Relaxed structures from a DFT study of C on O's site in a stack of monoclinic HfO2(001) between TaC(001) electrodes

They can include metastable forms and reference structures, such as a clean host or a free molecule. Learned potentials proposed many of the starting structures, and made any amorphous part.

A periodic cell (C66Hf60O119Ta65), relaxed in r2SCAN:
310
Lattice="11.465 0 0 0.1213 11.555 0 0.0955 0.932 28.1631" pbc="T T T"
Ta 11.447 0.464 0.036
C 3.923 3.542 0.024
C 8.398 4.488 0.005
C 1.307 5.349 0.021
Ta 5.25 8.553 0.035
Ta 9.841 9.376 0.017
Ta 2.695 10.259 0.002
C 9.242 0.049 0.074
Ta 4.332 1.327 0.084
Ta 8.865 2.311 0.108
C 10.966 2.696 0.053
Ta 1.685 3.13 0.106
Ta 6.176 3.944 0.095
Ta 3.459 5.694 0.053
Ta 8.035 6.643 0.061
Ta 0.945 7.565 0.05
C 4.945 10.691 0.091
Ta 7.184 11.193 0.099
Ta 10.596 4.962 0.208
Ta 5.713 6.222 2.145
C 11.448 0.468 2.224
Ta 2.187 0.887 2.199
C 4.392 1.345 2.242
Ta 6.616 1.804 2.199
C 1.752 3.121 2.235
C 3.552 5.791 2.223
C 7.965 6.696 2.211
Ta 10.197 7.197 2.245
C 0.935 7.58 2.228
Ta 3.132 8.032 2.221
C 5.356 8.468 2.209
Ta 7.583 8.911 2.166
C 9.775 9.365 2.222
Ta 0.508 9.818 2.235
C 2.727 10.238 2.22
C 8.811 2.247 2.272
Ta 10.99 2.639 2.282
Ta 3.988 3.559 2.255
C 6.168 4.017 2.259
Ta 8.332 4.491 2.278
C 10.598 4.921 2.251
Ta 1.4 5.368 2.264
Ta 4.931 10.683 2.266
C 7.153 11.132 2.254
Ta 9.383 11.549 2.262
Ta 4.421 1.339 4.446
Ta 1.767 3.11 4.449
Ta 3.568 5.803 4.446
C 5.775 6.241 4.447
Ta 7.972 6.69 4.436
C 3.153 8.008 4.428
Ta 5.384 8.458 4.45
C 0.532 9.795 4.441
Ta 11.479 0.455 4.461
C 2.201 0.899 4.459
C 6.617 1.796 4.478
Ta 8.805 2.247 4.465
C 11.033 2.684 4.501
C 3.982 3.565 4.456
Ta 6.191 4.019 4.453
C 8.4 4.469 4.458
Ta 10.627 4.923 4.452
C 1.353 5.349 4.466
C 10.193 7.133 4.466
Ta 0.934 7.576 4.484
C 7.578 8.909 4.455
Ta 9.772 9.342 4.468
Ta 2.739 10.236 4.468
C 4.948 10.682 4.458
Ta 7.157 11.134 4.469
C 9.369 11.578 4.479
Ta 3.974 3.603 6.647
Ta 8.407 4.473 6.636
Ta 3.198 7.967 6.628
Ta 0.517 9.82 6.647
C 11.483 0.452 6.69
Ta 2.232 0.944 6.723
C 4.412 1.336 6.66
C 8.837 2.244 6.698
Ta 11.069 2.653 6.74
C 1.797 3.123 6.686
C 6.194 4.019 6.671
C 10.631 4.912 6.679
Ta 1.402 5.301 6.678
C 3.584 5.792 6.679
Ta 5.783 6.271 6.733
C 7.987 6.687 6.669
Ta 10.15 7.164 6.684
C 0.946 7.563 6.675
C 5.379 8.458 6.66
Ta 7.577 8.915 6.748
C 9.788 9.354 6.67
C 2.757 10.224 6.681
Ta 4.994 10.636 6.656
C 7.176 11.129 6.675
Ta 9.394 11.544 6.699
Ta 6.599 1.781 6.757
Ta 0.062 0.308 8.846
Ta 4.462 1.282 8.829
Ta 8.81 2.292 8.809
Ta 6.172 3.951 8.822
C 8.392 4.47 8.829
Ta 10.677 4.956 8.791
Ta 0.93 7.576 8.811
C 3.169 7.975 8.842
Ta 5.377 8.532 8.823
Ta 9.828 9.357 8.841
Ta 2.76 10.136 8.757
Ta 7.211 11.272 8.83
C 11.059 2.675 8.935
Ta 1.938 3.137 8.865
C 4.003 3.57 8.886
Ta 3.511 5.84 8.87
Ta 8.055 6.531 8.852
C 0.569 9.754 8.908
C 4.96 10.659 8.936
C 2.28 0.886 8.985
C 6.647 1.833 9.031
C 1.366 5.33 8.983
C 5.811 6.207 8.991
C 10.155 7.094 8.985
C 7.605 8.982 9.005
C 9.455 11.615 8.979
C 10.471 3.099 10.149
O 0.264 7.585 10.936
O 4.438 1.44 10.981
O 3.831 5.704 11.041
O 7.93 6.513 10.963
O 5.717 8.371 10.994
O 0.769 11.828 10.966
O 1.765 3.011 11.053
Hf 5.902 6.017 11.143
O 9.709 9.503 11.074
Hf 6.325 1.85 11.242
O 6.177 3.965 11.231
O 2.862 8.82 11.242
Hf 7.544 9.455 11.196
O 7.21 11.419 11.16
Hf 2.476 1.089 11.524
Hf 9.795 7.112 11.618
Hf 10.806 10.988 11.983
Hf 2.702 4.478 12.13
Hf 10.525 3.352 12.181
Hf 1.484 8.028 12.349
Hf 4.431 9.142 12.38
O 10.085 1.301 12.468
O 3.531 10.984 12.594
O 10.232 5.36 12.664
O 8.337 8.289 12.683
O 1.653 6.043 12.758
O 0.696 9.807 13.104
O 3.156 2.603 13.167
O 5.265 7.345 13.284
O 6.282 9.875 13.31
O 1.4 0.737 13.426
O 5.922 1.586 13.548
O 8.805 3.091 13.456
O 11.026 7.576 13.501
O 0.727 3.781 13.557
O 4.111 4.896 13.639
O 3.08 8.567 13.871
O 9.979 10.837 13.907
O 7.751 6.147 13.973
Hf 0.166 5.778 14.323
Hf 7.107 7.998 14.286
Hf 2.352 10.633 14.308
Hf 9.33 1.264 14.395
Hf 4.805 3.155 14.419
Hf 1.575 2.281 14.711
Hf 6.125 11.387 14.711
Hf 8.339 4.537 14.823
Hf 3.969 6.69 14.823
Hf 10.713 9.165 14.827
O 11.03 1.854 15.16
O 6.43 4.006 15.249
O 1.908 6.362 15.242
O 4.181 11.11 15.159
O 8.787 8.672 15.274
O 8.014 11.75 15.55
O 10.314 4.794 15.627
O 1.165 9.483 15.734
O 3.446 2.501 15.76
O 5.821 7.053 15.844
O 6.481 9.59 15.997
O 1.951 11.952 16.007
O 8.766 2.597 16.071
O 11.115 7.247 16.081
O 4.209 5.012 16.215
O 5.67 1.076 16.443
O 1.176 3.384 16.494
O 3.525 7.905 16.529
O 10.364 10.218 16.619
O 8.091 5.49 16.716
Hf 3.71 0.6 16.997
Hf 10.636 2.946 16.982
Hf 1.538 7.539 16.985
Hf 8.359 9.812 16.977
Hf 6.074 5.23 17.102
Hf 7.422 1.627 17.354
Hf 2.902 3.967 17.44
Hf 9.82 6.271 17.429
Hf 5.255 8.528 17.404
Hf 0.685 10.861 17.401
O 11.118 1.129 17.747
O 8.859 8.034 17.826
O 4.348 10.362 17.78
O 6.571 3.417 17.873
O 2.048 5.798 17.881
O 3.773 2.242 18.343
O 10.724 4.575 18.334
O 8.459 11.51 18.272
O 1.602 9.171 18.372
O 6.168 6.855 18.457
O 9.176 2.512 18.64
O 6.937 9.429 18.644
O 2.372 11.72 18.598
O 11.511 7.129 18.721
O 4.654 4.776 18.817
O 6.381 1.274 19.184
O 1.841 3.638 19.223
O 4.194 8.211 19.219
O 8.821 5.959 19.341
O 11.161 10.572 19.251
Hf 10.04 0.794 19.571
Hf 3.275 10.03 19.607
Hf 5.549 3.091 19.698
Hf 0.989 5.468 19.664
Hf 7.848 7.752 19.68
Hf 2.308 1.794 19.973
Hf 9.275 4.12 20.018
Hf 7.019 11.05 20.026
Hf 4.738 6.464 20.13
Hf 11.573 8.762 20.092
O 0.301 1.512 20.359
O 9.571 8.556 20.376
O 5.018 10.722 20.417
O 7.296 3.699 20.541
O 2.745 6.059 20.527
O 4.187 2.093 20.925
O 8.899 11.315 20.904
O 11.157 4.398 20.958
O 2.022 9.032 21.041
O 6.63 6.686 21.094
O 9.51 2.219 21.234
O 2.72 11.502 21.181
O 7.281 9.2 21.274
O 0.5 6.847 21.361
O 5.1 4.487 21.536
O 1.943 2.815 21.818
O 4.344 7.608 21.84
O 6.66 12.192 21.874
O 8.969 4.948 21.972
O 11.202 9.736 21.981
Hf 11.397 2.483 22.232
Hf 4.642 11.814 22.192
Hf 2.394 7.191 22.312
Hf 9.152 9.504 22.267
Hf 7.023 4.747 22.387
Hf 8.254 1.421 22.628
Hf 3.601 3.484 22.62
Hf 10.746 5.721 22.691
Hf 1.511 10.538 22.671
O 9.597 7.474 22.77
Hf 6.094 8.156 22.771
O 3.082 5.438 23.138
O 0.539 12.287 23.056
O 5.24 10.089 23.166
O 4.48 1.878 23.504
O 7.213 3.039 23.497
O 0.185 4.044 23.537
O 9.112 11.29 23.481
O 6.896 6.342 23.723
O 2.397 8.84 23.719
O 3.185 11.428 23.705
O 9.903 2.154 23.841
O 7.802 8.999 23.875
O 1.007 6.677 24.039
O 4.947 7.921 24.44
O 2.754 3.35 24.549
O 9.796 5.394 24.596
Hf 8.78 7.124 24.623
O 0.585 10.365 24.599
Hf 4.051 9.773 24.817
Hf 10.687 11.83 24.807
Hf 2.254 5.268 25.039
Hf 0.666 8.454 25.143
Hf 3.249 1.474 25.21
O 10.277 8.182 25.252
Hf 10.633 3.557 25.389
Hf 6.814 2.712 25.935
Hf 5.704 6.677 25.891
Hf 7.651 10.146 25.881
O 7.294 12.162 25.945
O 11.407 1.67 25.966
O 6.258 4.762 26.017
O 3.638 6.307 26.01
O 4.802 2.141 26.111
O 8.804 3.154 26.138
O 0.886 4.409 26.125
O 7.588 7.742 26.114
O 5.614 9.802 26.064
O 9.662 10.639 26.064
O 3.159 11.181 26.097
C 2.278 1.859 27.995
C 6.711 2.719 28.137
C 5.796 7.123 28.076
C 10.266 8.069 28.144
C 3.241 8.946 28.073
C 7.661 9.89 28.081
C 0.62 10.745 28.1

A periodic cell (C65Hf60O120Ta65), relaxed in r2SCAN:
310
Lattice="11.465 0 0 0.1213 11.555 0 0.0955 0.932 28.1631" pbc="T T T"
Ta 11.42 0.46 0.024
C 10.937 2.702 0.037
C 3.896 3.542 0.008
C 1.28 5.354 0.008
Ta 3.437 5.702 0.042
Ta 5.226 8.559 0.029
Ta 9.816 9.374 0.005
C 9.215 0.053 0.064
Ta 4.303 1.33 0.073
Ta 8.845 2.323 0.091
Ta 1.662 3.131 0.085
Ta 6.148 3.938 0.081
Ta 8.001 6.65 0.054
Ta 0.922 7.573 0.056
C 4.918 10.693 0.088
Ta 7.163 11.202 0.088
Ta 10.568 4.971 0.193
Ta 5.688 6.224 2.139
C 11.416 0.469 2.219
Ta 2.156 0.895 2.201
C 4.364 1.347 2.231
Ta 6.585 1.812 2.195
C 1.725 3.127 2.224
Ta 3.962 3.565 2.24
C 6.141 4.022 2.249
C 10.569 4.925 2.23
C 3.525 5.796 2.214
C 7.934 6.7 2.21
Ta 10.162 7.209 2.249
C 0.907 7.582 2.221
Ta 3.111 8.034 2.217
C 5.328 8.471 2.206
Ta 7.552 8.904 2.16
C 9.745 9.367 2.211
Ta 0.48 9.824 2.226
C 2.7 10.241 2.21
C 7.124 11.134 2.243
C 8.785 2.251 2.257
Ta 10.973 2.632 2.268
Ta 8.3 4.505 2.261
Ta 1.375 5.367 2.256
Ta 4.906 10.691 2.262
Ta 9.351 11.54 2.252
C 2.168 0.906 4.442
Ta 4.391 1.35 4.442
Ta 1.73 3.131 4.443
C 3.95 3.571 4.447
Ta 6.168 4.03 4.448
Ta 10.58 4.92 4.444
Ta 3.548 5.804 4.436
C 5.743 6.243 4.445
Ta 7.933 6.695 4.434
C 10.157 7.137 4.45
C 3.123 8.012 4.426
C 0.5 9.803 4.44
Ta 11.446 0.469 4.452
C 6.583 1.801 4.461
Ta 8.767 2.245 4.457
C 10.998 2.688 4.464
C 8.372 4.473 4.453
C 1.322 5.351 4.45
Ta 0.906 7.573 4.464
Ta 5.352 8.46 4.457
C 7.543 8.913 4.45
Ta 9.736 9.356 4.464
Ta 2.712 10.23 4.464
C 4.913 10.682 4.454
Ta 7.116 11.128 4.464
C 9.337 11.588 4.462
Ta 8.382 4.457 6.646
Ta 3.146 7.965 6.631
Ta 0.467 9.821 6.647
Ta 4.96 10.654 6.649
C 11.446 0.468 6.68
Ta 2.195 0.942 6.676
C 4.377 1.344 6.66
Ta 6.576 1.798 6.735
C 8.805 2.253 6.691
Ta 11.027 2.676 6.675
C 1.763 3.125 6.674
Ta 3.945 3.6 6.655
C 6.163 4.02 6.674
C 10.589 4.911 6.652
Ta 1.352 5.317 6.654
C 3.545 5.79 6.684
Ta 5.75 6.25 6.741
C 7.957 6.686 6.671
Ta 10.135 7.137 6.66
C 0.903 7.571 6.668
C 5.35 8.458 6.669
Ta 7.568 8.925 6.748
C 9.757 9.364 6.677
C 2.716 10.223 6.678
C 7.141 11.139 6.668
Ta 9.348 11.586 6.671
Ta 0.046 0.497 8.844
Ta 4.35 1.272 8.834
Ta 6.108 3.958 8.836
C 8.386 4.461 8.849
Ta 10.65 4.864 8.838
Ta 0.849 7.545 8.812
C 3.131 7.975 8.84
Ta 5.361 8.521 8.827
Ta 9.803 9.491 8.841
Ta 2.714 10.11 8.754
Ta 7.136 11.247 8.829
C 2.236 0.901 8.917
Ta 8.843 2.276 8.854
Ta 1.776 3.162 8.875
C 3.966 3.568 8.851
C 1.334 5.352 8.945
Ta 3.47 5.832 8.887
Ta 8.064 6.556 8.861
C 10.124 7.11 8.886
C 0.533 9.78 8.879
C 4.918 10.66 8.931
C 9.393 11.629 8.92
C 6.592 1.833 8.987
C 11.019 2.67 9.013
C 5.771 6.206 9.003
C 7.593 8.978 9.009
O 4.45 1.439 10.947
O 10.5 4.94 10.911
O 0.125 7.582 10.934
O 1.882 3.018 11.029
O 3.775 5.656 11.042
O 7.93 6.372 10.972
O 5.726 8.363 10.976
O 0.863 11.824 10.953
O 9.677 9.786 11.058
O 7.148 11.393 11.101
Hf 6.391 1.854 11.209
O 6.145 3.972 11.173
Hf 5.839 6.017 11.181
O 2.831 8.864 11.216
Hf 7.604 9.446 11.223
Hf 2.533 1.119 11.622
Hf 9.818 6.723 11.744
Hf 9.722 3.265 11.755
Hf 10.891 11.049 12.015
Hf 2.646 4.442 12.255
Hf 1.433 8.025 12.287
Hf 4.423 9.135 12.349
O 10.208 1.428 12.411
O 8.389 8.203 12.635
O 3.573 10.983 12.611
O 1.619 6.092 12.735
O 0.686 9.773 13.123
O 3.207 2.53 13.18
O 9.916 5.162 13.223
O 5.24 7.338 13.231
O 6.322 9.847 13.282
O 8.505 2.954 13.391
O 1.415 0.707 13.457
O 5.914 1.551 13.521
O 11.014 7.494 13.491
O 4.153 4.875 13.646
O 1.092 3.95 13.807
O 3.076 8.561 13.841
O 7.565 6.096 13.936
O 10.032 10.906 13.91
Hf 7.123 7.982 14.242
Hf 2.385 10.603 14.328
Hf 9.364 1.305 14.381
Hf 4.875 3.136 14.428
Hf 0.215 5.727 14.405
Hf 8.456 4.587 14.748
Hf 6.153 11.38 14.69
Hf 1.618 2.28 14.751
Hf 3.986 6.694 14.818
Hf 10.733 9.137 14.796
O 11.06 1.926 15.143
O 6.487 3.989 15.247
O 8.799 8.671 15.232
O 4.214 11.092 15.165
O 1.956 6.39 15.27
O 8.049 11.782 15.515
O 1.181 9.465 15.729
O 3.498 2.51 15.778
O 10.396 4.783 15.785
O 5.831 7.089 15.821
O 8.811 2.621 16.043
O 6.514 9.612 15.996
O 1.991 11.916 16.031
O 11.14 7.263 16.091
O 4.248 5.033 16.225
O 5.702 1.085 16.418
O 3.55 7.936 16.522
O 1.232 3.292 16.608
O 8.134 5.551 16.627
O 10.389 10.194 16.591
Hf 3.744 0.6 16.999
Hf 10.676 2.95 17.005
Hf 6.137 5.224 17.046
Hf 1.573 7.543 16.989
Hf 8.392 9.803 16.959
Hf 7.458 1.64 17.318
Hf 9.864 6.253 17.44
Hf 5.287 8.533 17.387
Hf 0.704 10.847 17.392
Hf 2.959 3.969 17.46
O 11.115 1.091 17.731
O 8.891 8.031 17.816
O 4.386 10.37 17.792
O 6.627 3.435 17.878
O 2.066 5.791 17.887
O 8.48 11.512 18.243
O 3.817 2.232 18.359
O 10.766 4.564 18.398
O 6.195 6.854 18.433
O 1.629 9.171 18.379
O 9.203 2.51 18.637
O 6.969 9.426 18.64
O 2.396 11.72 18.605
O 11.534 7.125 18.732
O 4.686 4.769 18.82
O 6.406 1.272 19.158
O 4.221 8.21 19.21
O 11.173 10.555 19.247
O 1.911 3.651 19.269
O 8.814 5.933 19.317
Hf 10.062 0.782 19.557
Hf 3.298 10.027 19.6
Hf 5.579 3.085 19.688
Hf 1.013 5.458 19.671
Hf 7.867 7.744 19.659
Hf 2.335 1.789 19.973
Hf 9.303 4.111 20.026
Hf 7.039 11.052 20
Hf 4.763 6.462 20.107
Hf 11.593 8.754 20.089
O 0.32 1.516 20.351
O 9.59 8.531 20.381
O 5.042 10.719 20.418
O 2.772 6.073 20.526
O 7.323 3.673 20.562
O 4.215 2.09 20.932
O 8.913 11.302 20.885
O 11.182 4.391 20.988
O 2.038 9.028 21.044
O 6.65 6.678 21.086
O 9.535 2.21 21.234
O 2.741 11.494 21.183
O 7.297 9.192 21.268
O 0.522 6.839 21.372
O 5.121 4.485 21.539
O 1.966 2.789 21.838
O 4.368 7.61 21.831
O 6.68 12.198 21.861
O 8.986 4.958 21.975
O 11.213 9.738 21.977
Hf 11.419 2.482 22.233
Hf 4.665 11.812 22.181
Hf 2.421 7.188 22.304
Hf 9.163 9.502 22.254
Hf 7.038 4.75 22.38
Hf 8.264 1.432 22.618
Hf 3.628 3.476 22.615
Hf 10.767 5.718 22.7
Hf 1.521 10.532 22.662
O 9.62 7.478 22.786
Hf 6.112 8.152 22.755
O 3.094 5.429 23.135
O 0.55 12.28 23.062
O 5.264 10.091 23.168
O 4.508 1.87 23.509
O 7.221 3.042 23.513
O 9.118 11.297 23.467
O 0.202 4.04 23.556
O 6.907 6.346 23.722
O 2.407 8.84 23.72
O 3.201 11.424 23.696
O 9.915 2.156 23.843
O 7.818 9.002 23.878
O 1.017 6.671 24.047
O 4.951 7.92 24.426
O 2.77 3.34 24.543
O 9.803 5.391 24.608
Hf 8.79 7.124 24.625
O 0.58 10.352 24.594
Hf 4.056 9.771 24.797
Hf 10.686 11.823 24.794
Hf 2.256 5.254 25.028
Hf 0.676 8.447 25.147
Hf 3.258 1.465 25.185
O 10.291 8.163 25.279
Hf 10.631 3.553 25.393
Hf 6.802 2.714 25.902
Hf 5.697 6.681 25.876
Hf 7.635 10.148 25.864
O 7.273 12.16 25.93
O 11.386 1.658 25.975
O 6.231 4.76 26.003
O 3.625 6.319 26.002
O 4.794 2.136 26.117
O 8.786 3.15 26.129
O 0.909 4.375 26.129
O 7.577 7.741 26.107
O 5.6 9.791 26.069
O 9.645 10.634 26.057
O 3.146 11.178 26.088
C 2.255 1.86 27.994
C 6.691 2.721 28.125
C 5.772 7.125 28.069
C 10.239 8.072 28.146
C 3.216 8.951 28.072
C 7.637 9.896 28.073
C 0.594 10.749 28.089
C 8.468 5.424 28.156
Ta 2.768 11.192 28.151
